Relaxed structures from a DFT study of Sb on N's site at the I2 stacking fault on (0001) in AlN (P63mc)

They can include metastable forms and reference structures, such as a clean host or a free molecule. Learned potentials proposed many of the starting structures, and made any amorphous part.

A guest at one site (Al120N119Sb), relaxed in r2SCAN:
240
Lattice="9.3213 -5.3817 0 0 10.7633 0 -1.5536 -0.8969 24.9637" pbc="T T T"
Sb 0 0.001 1.745
N 6.215 0.001 1.842
N 3.107 5.383 1.842
N 4.692 -2.708 1.866
N 7.729 -2.569 1.864
N 3.233 -0.025 1.864
N 7.683 2.596 1.864
N 4.63 2.673 1.866
N 1.594 2.813 1.864
N 0 5.419 1.866
N 6.09 5.356 1.864
N 1.639 7.978 1.864
Al 6.248 -3.606 2.464
Al 4.742 -0.925 2.464
Al 7.752 -0.812 2.464
Al 6.149 1.739 2.464
Al 3.074 1.775 2.464
Al 4.58 4.457 2.464
Al 1.57 4.57 2.464
Al 3.173 7.12 2.464
Al 0 7.215 2.464
Al 1.896 -1.094 2.619
Al 0.001 2.19 2.619
Al 7.426 4.288 2.619
N 6.226 -3.594 4.375
N 4.68 -0.905 4.371
N 7.767 -0.875 4.371
N 3.096 1.788 4.375
N 6.198 1.783 4.371
N 1.556 4.506 4.371
N 4.642 4.477 4.371
N 0.001 7.189 4.375
N 3.125 7.164 4.371
N 1.631 -0.941 4.469
N 0.001 1.884 4.469
N 7.691 4.441 4.469
Al 0.001 0.001 4.885
Al 4.669 -2.695 4.97
Al 7.743 -2.661 5.013
Al 3.146 0.008 5.013
Al 6.215 0.001 4.982
Al 1.579 2.721 5.013
Al 4.653 2.687 4.97
Al 7.755 2.655 5.013
Al 0.001 5.392 4.97
Al 3.108 5.382 4.982
Al 6.177 5.389 5.013
Al 1.567 8.037 5.013
N 0.001 0.001 6.822
N 4.659 -2.689 6.867
N 7.752 -2.68 6.893
N 3.125 0.01 6.893
N 6.215 0.001 6.873
N 1.57 2.702 6.893
N 4.663 2.693 6.867
N 7.767 2.672 6.893
N 0.001 5.38 6.867
N 3.108 5.382 6.873
N 6.198 5.391 6.893
N 1.555 8.054 6.893
Al 1.55 -0.894 7.437
Al 0.001 1.79 7.437
Al 7.772 4.488 7.437
Al 6.206 -3.582 7.479
Al 4.667 -0.9 7.473
Al 7.769 -0.89 7.473
Al 3.116 1.799 7.479
Al 6.209 1.791 7.474
Al 1.554 4.492 7.474
Al 4.656 4.482 7.473
Al 0 7.167 7.479
Al 3.113 7.173 7.473
N 1.553 -0.895 9.339
N 0.001 1.793 9.339
N 7.77 4.486 9.34
N 6.213 -3.586 9.364
N 4.665 -0.9 9.362
N 7.77 -0.892 9.361
N 3.111 1.796 9.364
N 6.211 1.793 9.362
N 1.553 4.49 9.362
N 4.658 4.482 9.362
N 0.001 7.174 9.364
N 3.112 7.175 9.361
Al 7.772 -2.692 9.941
Al 0.001 0.001 9.934
Al 3.106 -0.002 9.94
Al 1.551 2.691 9.94
Al 7.768 2.695 9.941
Al 6.217 5.38 9.941
Al 1.555 8.077 9.941
Al 4.662 -2.691 9.955
Al 6.215 0 9.953
Al 4.661 2.691 9.956
Al 0 5.384 9.955
Al 3.108 5.383 9.953
N 7.77 -2.691 11.846
N 0 0.001 11.842
N 3.106 0 11.846
N 1.553 2.691 11.846
N 7.767 2.693 11.847
N 6.216 5.381 11.847
N 1.554 8.076 11.846
N 4.661 -2.691 11.855
N 6.215 0 11.854
N 4.661 2.692 11.855
N 0 5.383 11.855
N 3.107 5.383 11.854
Al 7.769 -4.485 12.449
Al 1.552 0.897 12.448
Al 0 8.972 12.449
Al 3.106 -1.792 12.451
Al 6.217 -1.795 12.452
Al 4.66 0.896 12.452
Al 7.768 0.9 12.454
Al 0 3.587 12.451
Al 3.106 3.588 12.452
Al 6.215 3.589 12.454
Al 1.553 6.282 12.452
Al 4.663 6.278 12.454
N 7.768 -4.486 14.354
N 3.106 -1.792 14.353
N 6.215 -1.795 14.353
N 1.552 0.897 14.353
N 4.661 0.897 14.353
N 7.767 0.9 14.357
N 0 3.587 14.353
N 3.107 3.589 14.353
N 6.215 3.589 14.357
N 1.552 6.281 14.353
N 4.663 6.278 14.357
N -0.001 8.972 14.354
Al 6.217 -3.588 14.957
Al 1.553 -0.897 14.956
Al 4.661 -0.897 14.952
Al 7.768 -0.896 14.951
Al -0.001 1.794 14.956
Al 3.107 1.794 14.951
Al 6.213 1.796 14.958
Al 1.553 4.486 14.952
Al 4.661 4.484 14.958
Al 7.768 4.486 14.96
Al 0 7.179 14.957
Al 3.107 7.177 14.951
N 6.217 -3.587 16.849
N 1.552 -0.898 16.848
N 4.661 -0.896 16.839
N 7.768 -0.896 16.837
N -0.003 1.795 16.848
N 3.107 1.795 16.837
N 6.212 1.797 16.85
N 1.553 4.486 16.839
N 4.661 4.483 16.85
N 0.001 7.179 16.849
N 3.107 7.177 16.837
N 7.768 4.486 16.855
Al 7.768 -4.485 17.444
Al 3.111 -1.796 17.431
Al 6.215 -1.788 17.431
Al 1.556 0.9 17.427
Al 4.656 0.896 17.431
Al 7.768 0.894 17.427
Al -0.001 3.593 17.431
Al 3.103 3.586 17.431
Al 6.215 3.589 17.444
Al 1.558 6.278 17.431
Al 4.658 6.281 17.427
Al 0 8.971 17.444
N 7.768 -4.484 19.346
N 3.114 -1.798 19.319
N 6.215 -1.784 19.319
N 1.56 0.902 19.312
N 4.653 0.894 19.319
N 7.768 0.89 19.312
N 0 3.597 19.319
N 3.1 3.584 19.319
N 6.215 3.589 19.346
N 1.561 6.276 19.319
N 4.654 6.283 19.312
N 0 8.971 19.346
Al 6.197 -3.575 19.9
Al 1.572 -0.887 19.9
Al 4.661 -0.896 19.924
Al 7.768 -0.897 19.924
Al 0.017 1.806 19.9
Al 3.108 1.795 19.924
Al 6.213 1.774 19.9
Al 1.554 4.486 19.924
Al 4.642 4.495 19.9
Al 7.768 4.486 19.937
Al 0.002 7.156 19.9
Al 3.107 7.177 19.924
N 6.185 -3.565 21.779
N 1.587 -0.881 21.779
N 4.661 -0.896 21.816
N 7.768 -0.897 21.819
N 0.03 1.817 21.779
N 3.108 1.795 21.819
N 6.21 1.758 21.779
N 1.554 4.486 21.816
N 4.627 4.5 21.779
N 0.004 7.14 21.779
N 3.106 7.177 21.819
N 7.768 4.486 21.875
Al 7.768 -4.398 22.313
Al 6.14 3.546 22.313
Al 0.074 8.927 22.313
Al 3.116 -1.795 22.419
Al 6.212 -1.784 22.419
Al 1.554 0.898 22.418
Al 4.654 0.891 22.419
Al 7.768 0.897 22.418
Al 0.003 3.598 22.419
Al 3.098 3.587 22.419
Al 1.56 6.272 22.419
Al 4.66 6.28 22.418
N 7.768 -4.39 24.166
N 6.133 3.542 24.165
N 0.082 8.923 24.165
N 3.12 -1.804 24.313
N 6.218 -1.777 24.313
N 1.535 0.887 24.325
N 4.646 0.893 24.313
N 7.768 0.92 24.325
N -0.003 3.604 24.313
N 3.095 3.578 24.313
Al 7.768 4.485 24.308
N 1.569 6.274 24.313
N 4.68 6.269 24.325
Al 6.233 -3.576 24.914
Al 1.554 -0.917 24.914
Al 4.661 -0.896 24.91
Al 7.768 -0.879 24.921
Al -0.018 1.805 24.914
Al 3.093 1.786 24.921
Al 6.196 1.805 24.914
Al 1.554 4.486 24.91
Al 4.661 4.464 24.914
Al 0.019 7.187 24.914
Al 3.122 7.168 24.921

A guest at one site (Al120N119Sb), relaxed in r2SCAN:
240
Lattice="9.3213 -5.3817 0 0 10.7633 0 -1.5536 -0.8969 24.9637" pbc="T T T"
Al 3.107 -0.396 0.128
Al 1.211 2.888 0.128
Al 5.003 2.888 0.128
N 4.662 -2.712 1.881
N 7.749 -2.682 1.881
N 0.011 0.006 1.884
N 6.203 0.006 1.884
N 7.786 2.7 1.881
N -0.017 5.393 1.881
N 3.107 5.369 1.884
N 6.231 5.393 1.881
N 1.552 8.051 1.881
N 3.107 -0.089 1.979
N 1.476 2.735 1.979
N 4.738 2.735 1.979
Al 3.107 1.794 2.395
Al 6.214 -3.588 2.492
Al 1.528 -0.926 2.522
Al 4.685 -0.926 2.522
Al 7.759 -0.892 2.48
Al -0.038 1.787 2.522
Al 6.252 1.787 2.523
Al 1.54 4.521 2.522
Al 4.673 4.521 2.522
Al 7.776 4.489 2.48
Al 0 7.175 2.492
Al 3.107 7.166 2.48
N 3.107 1.794 4.332
N 6.214 -3.588 4.383
N 1.537 -0.907 4.403
N 4.677 -0.907 4.403
N 7.77 -0.898 4.377
N -0.017 1.785 4.403
N 6.231 1.785 4.403
N 1.553 4.504 4.403
N 4.661 4.504 4.403
N 7.765 4.484 4.377
N 0 7.176 4.383
N 3.107 7.178 4.377
Al 3.107 0.005 4.947
Al 1.557 2.688 4.947
Al 4.656 2.688 4.947
Al 4.66 -2.697 4.983
Al 7.762 -2.688 4.983
Al -0.009 -0.005 4.989
Al 6.222 -0.005 4.989
Al 7.773 2.694 4.983
Al -0.006 5.385 4.983
Al 3.107 5.391 4.989
Al 6.22 5.385 4.983
Al 1.553 8.066 4.983
N 3.107 0.002 6.849
N 1.555 2.69 6.849
N 4.659 2.69 6.849
N 4.659 -2.695 6.871
N 7.765 -2.688 6.871
N -0.003 -0.001 6.874
N 6.216 -0.001 6.874
N 7.771 2.694 6.871
N -0.004 5.383 6.871
N 3.107 5.384 6.874
N 6.218 5.383 6.871
N 1.554 8.069 6.871
Al 3.107 1.794 7.444
Al 6.212 1.797 7.45
Al 4.661 4.481 7.45
Al 6.214 -3.587 7.462
Al 1.557 -0.896 7.451
Al 4.657 -0.896 7.45
Al 7.767 -0.897 7.464
Al 0.003 1.796 7.451
Al 1.553 4.481 7.45
Al 7.769 4.485 7.465
Al 0 7.175 7.462
Al 3.107 7.175 7.464
N 1.555 -0.896 9.344
N 4.658 -0.896 9.343
N 0.001 1.795 9.344
N 3.107 1.794 9.339
N 6.213 1.796 9.342
N 1.553 4.482 9.343
N 4.662 4.483 9.342
N 6.214 -3.587 9.35
N 7.767 -0.897 9.351
N 7.769 4.485 9.352
N 0 7.175 9.35
N 3.107 7.175 9.351
Al 4.659 -2.689 9.936
Al 7.769 -2.691 9.937
Al 0.002 0.001 9.936
Al 3.106 0.002 9.935
Al 6.212 0.002 9.932
Al 1.554 2.69 9.935
Al 4.659 2.69 9.932
Al 7.767 2.691 9.936
Al 0.001 5.38 9.936
Al 3.107 5.379 9.932
Al 6.214 5.382 9.936
Al 1.554 8.074 9.937
N 4.659 -2.689 11.839
N 7.768 -2.692 11.839
N 0.001 0.001 11.842
N 3.106 0.001 11.841
N 6.212 0.001 11.836
N 1.554 2.689 11.841
N 4.66 2.69 11.836
N 7.769 2.691 11.839
N 0 5.379 11.839
N 3.107 5.379 11.836
N 6.214 5.383 11.839
N 1.553 8.073 11.839
Al 7.768 -4.484 12.443
Al 3.105 -1.793 12.443
Al 6.214 -1.793 12.436
Al 1.553 0.897 12.447
Al 4.66 0.898 12.442
Al 7.767 0.896 12.438
Al -0.001 3.586 12.443
Al 3.108 3.586 12.442
Al 6.214 3.587 12.436
Al 1.554 6.278 12.436
Al 4.66 6.279 12.438
Al 0.001 8.969 12.443
N 7.768 -4.483 14.348
N 3.104 -1.794 14.348
N 6.214 -1.794 14.335
N 4.659 0.899 14.347
N 7.767 0.896 14.338
N -0.002 3.585 14.348
N 3.108 3.585 14.347
N 6.214 3.587 14.335
N 1.553 6.278 14.335
N 4.66 6.279 14.338
N 0.002 8.969 14.348
N 1.553 0.897 14.354
Al 6.21 -3.585 14.942
Al 4.663 -0.899 14.938
Al 7.763 -0.895 14.942
Al 6.218 1.797 14.942
Al 1.553 4.488 14.938
Al 4.665 4.487 14.942
Al 7.764 4.482 14.939
Al 0 7.17 14.942
Al 3.106 7.17 14.942
Al 1.553 -0.897 14.955
Al 0 1.793 14.955
Al 3.106 1.793 14.955
N 6.206 -3.583 16.829
N 4.667 -0.901 16.822
N 7.76 -0.893 16.829
N 6.221 1.798 16.829
N 1.553 4.492 16.822
N 4.668 4.488 16.829
N 7.76 4.48 16.822
N 0 7.166 16.829
N 3.106 7.167 16.83
N 1.553 -0.897 16.857
N 0 1.793 16.856
N 3.106 1.793 16.856
Al 7.749 -4.494 17.409
Al 3.124 -1.806 17.41
Al 6.214 -1.795 17.434
Al 1.553 0.897 17.447
Al 4.679 0.888 17.41
Al 7.767 0.897 17.433
Al -0.002 3.608 17.409
Al 3.108 3.608 17.41
Al 6.213 3.587 17.434
Al 1.553 6.279 17.434
Al 4.66 6.278 17.433
Al -0.018 8.957 17.409
N 7.734 -4.5 19.289
N 3.136 -1.816 19.289
N 6.215 -1.795 19.329
N 4.694 0.882 19.289
N 7.767 0.897 19.326
N -0.004 3.624 19.289
N 3.111 3.624 19.289
N 6.213 3.587 19.329
N 1.553 6.279 19.329
N 4.66 6.278 19.326
N -0.03 8.947 19.289
N 1.553 0.897 19.385
Al 1.553 -0.983 19.823
Al -0.075 1.836 19.823
Al 3.181 1.836 19.823
Al 6.205 -3.586 19.929
Al 4.661 -0.898 19.927
Al 7.761 -0.89 19.929
Al 6.223 1.796 19.929
Al 1.553 4.485 19.927
Al 4.667 4.491 19.929
Al 7.767 4.484 19.927
Al -0.003 7.166 19.929
Al 3.11 7.166 19.929
N 1.553 -0.991 21.675
N -0.082 1.84 21.675
N 3.188 1.84 21.675
N 6.202 -3.578 21.823
N 4.641 -0.886 21.835
N 7.752 -0.892 21.823
Al 1.553 0.897 21.818
N 6.226 1.804 21.823
N 1.553 4.463 21.835
N 4.676 4.49 21.823
N 7.786 4.495 21.835
N 0.003 7.159 21.823
N 3.104 7.159 21.823
Al 7.767 -4.464 22.424
Al 3.088 -1.805 22.424
Al 6.199 -1.786 22.431
Al 4.66 0.918 22.424
Al 7.767 0.897 22.42
Al -0.019 3.577 22.424
Al 3.125 3.577 22.424
Al 6.229 3.596 22.431
Al 1.553 6.261 22.431
Al 4.66 6.278 22.42
Al 0.018 8.958 22.424
Sb 1.553 0.896 24.219
N 7.642 -4.459 24.337
N 3.147 -1.916 24.337
N 6.183 -1.776 24.34
N 4.785 0.923 24.337
N 7.767 0.897 24.316
N 6.245 3.606 24.34
N -0.086 3.683 24.337
N 3.192 3.683 24.337
N 1.553 6.242 24.34
N 4.66 6.278 24.316
N -0.04 8.847 24.337
Al 6.133 -3.559 24.938
Al -1.52 -0.878 24.937
Al 4.627 -0.878 24.938
Al 7.702 -0.841 24.938
Al 6.295 1.822 24.938
Al 1.553 4.446 24.938
Al 4.726 4.54 24.938
Al -0.016 7.09 24.938
Al 3.123 7.09 24.938
